Computed properties of Mg5Rh6Te (Cmmm)

The starting structure is a guess, made by putting other elements into another crystal's structure, and relaxing or resizing it with learned potentials.

We optimised the atoms and lattice with plane-wave r2SCAN in VASP, keeping the symmetry. For comparison we relaxed it with PBEsol (VASP) and the machine-learned potential PET-OMat-S.

Computing times, on virtual CPUs of a shared Intel Xeon server
Method | k-points | One run
r2SCAN (VASP) | 7×7×5 | 4.5 min on 2 CPUs
PBEsol (VASP) | 7×7×5 | 4.3 min on 1 CPU
PET-OMat-S | n/a | under 1 s on 1 CPU
One run is the wall time to compute the 12-atom cell from scratch, at fixed geometry with those k-points, plus any analysis of its bands, orbitals and charges, which differs between methods.

The density of states is a broadened average over interpolated bands, and can be 20% or more from the value at the Fermi level itself.

Property | r2SCAN | PBEsol | PET-OMat-S
Formation energy (eV/atom) | −0.571 | −0.502 | −0.510
Volume per atom (Å³) | 14.98 | 14.86 | 15.44
Bulk modulus (GPa) | n/a | 140 | 122
Density of states within 0.4 eV of E_F (states/eV per atom) | 0.27 | 0.29 | n/a
Shear modulus (GPa) | n/a | 80 | 70
Debye temperature from elasticity (K) | n/a | 425 | 398
Highest phonon at Γ (cm⁻¹) | n/a | 342 | 325

It has no band gap in r2SCAN, and the states at the Fermi level are mainly Rh d.

At 0 K, PBEsol finds no imaginary vibration at the zone centre.

The crystal is orthorhombic (Cmmm). Its primitive cell in POSCAR format:
Mg5Rh6Te
1.0
2.2008 -6.5873 0
2.2008 6.5873 0
0 0 6.2001
Mg Rh Te
5 6 1
Direct
0 0 0
0.6674 0.3326 0
0.3326 0.6674 0
0.6738 0.3262 0.5
0.3262 0.6738 0.5
0.5 0.5 0.2568
0.5 0.5 0.7432
0.8372 0.1628 0.2522
0.1628 0.8372 0.7478
0.1628 0.8372 0.2522
0.8372 0.1628 0.7478
0 0 0.5